Relaxed structures: P4/mmm MnPt(101) on P42/mnm GeO2(100)

1 cell of MnPt(101) on 2 of GeO2(100), with [1-1-1] along [01-1]; the film is strained by +1.8% and −4.7% in the plane and +1.6% along its normal. The learned potential PET-MAD placed the film on the substrate, for up to three pairs of terminations. DFT then relaxed up to 6 Å on each side of the interface, with the rest of the substrate held and the rest of the film rigid, and the same atoms of each slab alone.

The interface (16 Ge, 12 Mn, 32 O and 12 Pt atoms), relaxed in r2SCAN+rVV10:
72
Lattice="2.8753 4.3996 0 -2.8753 4.3996 0 0 0 43.2" pbc="T T F"
O -0.001 1.603 6.507
O -0.001 6.002 6.507
Ge -1.438 6.524 7.479
Ge 1.437 6.524 7.479
O 0 3.203 8.25
O 0 7.603 8.25
O -1.438 5.323 8.864
O 1.437 5.323 8.864
Ge 0 0.002 9.678
Ge 0 4.402 9.678
O -1.437 3.545 10.522
O 1.438 3.545 10.522
O 0 1.345 11.029
O 0 5.744 11.029
Ge -1.438 2.2 11.88
Ge 1.438 2.2 11.88
O 0 3.055 12.736
O 0 7.455 12.736
O -1.438 5.255 13.225
O 1.438 5.255 13.225
Ge 0 0 14.08
Ge 0 4.4 14.08
O -1.438 3.544 14.936
O 1.438 3.544 14.936
O 0 1.344 15.424
O 0 5.744 15.424
Ge -1.438 2.2 16.28
Ge 1.438 2.2 16.28
O 0 3.055 17.136
O 0 7.455 17.136
O -1.438 5.255 17.624
O 1.438 5.255 17.624
Ge 0 0 18.48
Ge 0 4.4 18.48
O -1.438 3.523 19.302
O 1.438 3.529 19.308
O -0.001 1.314 19.87
O 0 5.719 19.864
Ge -1.439 2.218 20.684
Ge 1.438 2.218 20.684
O -0.002 3.129 21.461
O 0 7.527 21.466
O -1.436 5.327 22.128
O 1.439 5.332 22.132
Ge 0.002 4.37 22.904
Ge 0.001 8.771 22.905
O -1.438 3.314 23.55
O 1.44 3.314 23.551
Pt 0.001 0.944 25.417
Mn -1.437 3.117 25.409
Mn 1.439 3.117 25.409
Pt 0.001 5.343 25.416
Mn -1.437 4.864 27.644
Mn 1.438 4.864 27.644
Pt 0.001 2.668 27.68
Pt 0.001 7.067 27.68
Pt 0.001 4.39 29.927
Mn -1.437 6.585 29.924
Mn 1.438 6.585 29.924
Pt 0.001 8.79 29.927
Pt 0.001 1.69 32.177
Mn -1.437 3.89 32.177
Mn 1.438 3.89 32.177
Pt 0.001 6.09 32.177
Pt 0.001 3.339 34.447
Mn -1.437 5.539 34.447
Mn 1.438 5.539 34.447
Pt 0.001 7.739 34.447
Pt 0.001 0.589 36.717
Mn -1.437 2.789 36.717
Mn 1.438 2.789 36.717
Pt 0.001 4.989 36.717

The strained slab of P4/mmm MnPt(101) alone (12 Mn and 12 Pt atoms), relaxed in r2SCAN+rVV10:
24
Lattice="2.8753 4.3996 0 -2.8753 4.3996 0 0 0 25.6" pbc="T T F"
Mn -1.436 2.841 7.054
Mn 1.439 2.841 7.054
Pt 0.001 0.623 7.276
Pt 0.001 5.022 7.276
Pt 0.001 2.497 9.407
Mn -1.436 4.68 9.443
Mn 1.439 4.68 9.443
Pt 0.001 6.897 9.407
Pt 0.001 4.152 11.697
Mn -1.436 6.354 11.668
Mn 1.439 6.354 11.668
Pt 0.001 8.552 11.697
Pt 0.001 1.45 13.935
Mn -1.436 3.65 13.935
Mn 1.439 3.65 13.935
Pt 0.001 5.849 13.935
Pt 0.001 3.099 16.205
Mn -1.436 5.299 16.205
Mn 1.439 5.299 16.205
Pt 0.001 7.499 16.205
Pt 0.001 0.349 18.474
Mn -1.436 2.549 18.474
Mn 1.439 2.549 18.474
Pt 0.001 4.748 18.474
